Relaxed point defects in HfRbAgTe3 (Cmcm)

Each is one defect in a periodic cell, named by the atoms that it adds and removes. Nearby atoms may have rearranged, and its site needn't be the most stable one. Unless it was free, the lattice is the bulk crystal's, which may come from another functional.

One Ag vacancy (Ag9Hf10Rb10Te30), relaxed in r2SCAN+rVV10:
59
Lattice="0 0 11.1533 -10.5087 -7.9616 0 0 -15.9232 22.3065" pbc="T T T"
Rb -4.126 -3.986 2.788
Te -8.413 -9.947 5.184
Te -2.096 -1.985 5.184
Hf -6.292 -7.945 5.576
Te -4.18 -5.966 5.952
Rb -8.406 -12.022 8.365
Te -6.308 -9.019 8.365
Ag -8.42 -7.234 8.365
Ag -4.203 -7.24 8.365
Rb -2.103 -4.061 8.365
Te 0 -1.068 8.365
Te 0 -5.968 10.738
Te -4.18 -5.966 10.778
Hf -2.07 -8.004 11.18
Hf -6.292 -7.945 11.154
Te -8.413 -9.947 11.546
Te -2.096 -1.985 11.546
Te -4.236 -9.967 11.557
Te -8.616 -15.001 13.942
Rb -6.383 -11.947 13.942
Ag -8.401 -8.648 13.942
Ag -4.131 -8.623 13.942
Te -1.892 -7.039 13.942
Te -6.287 -6.878 13.942
Rb 0 -3.929 13.942
Te 0 -9.903 16.2
Te -4.236 -9.967 16.326
Hf -8.439 -15.965 16.703
Hf -2.07 -8.004 16.703
Te -6.329 -13.927 17.105
Te 0 -5.968 17.145
Te -8.388 -17.016 19.518
Te -4.2 -16.981 19.518
Ag -6.305 -15.201 19.518
Ag -2.089 -15.196 19.518
Rb -4.222 -12.02 19.518
Rb 0 -11.938 19.518
Te -2.12 -9.055 19.518
Ag 0 -7.301 19.518
Te -8.406 -21.868 21.918
Te -6.329 -13.927 21.932
Te -2.103 -13.906 21.918
Hf -8.439 -15.965 22.333
Hf -4.216 -15.906 22.307
Hf 0 -15.907 22.307
Te -6.272 -17.928 22.711
Te 0 -9.903 22.837
Rb -8.403 -19.778 25.095
Ag -6.377 -16.585 25.095
Ag -2.107 -16.61 25.095
Te -4.222 -14.839 25.095
Te 0 -14.826 25.095
Rb -2.105 -11.816 25.095
Te -6.272 -17.928 27.479
Hf -4.216 -15.906 27.883
Hf 0 -15.907 27.883
Te -8.406 -21.868 28.272
Te -2.103 -13.906 28.272
Rb -6.286 -19.982 30.671
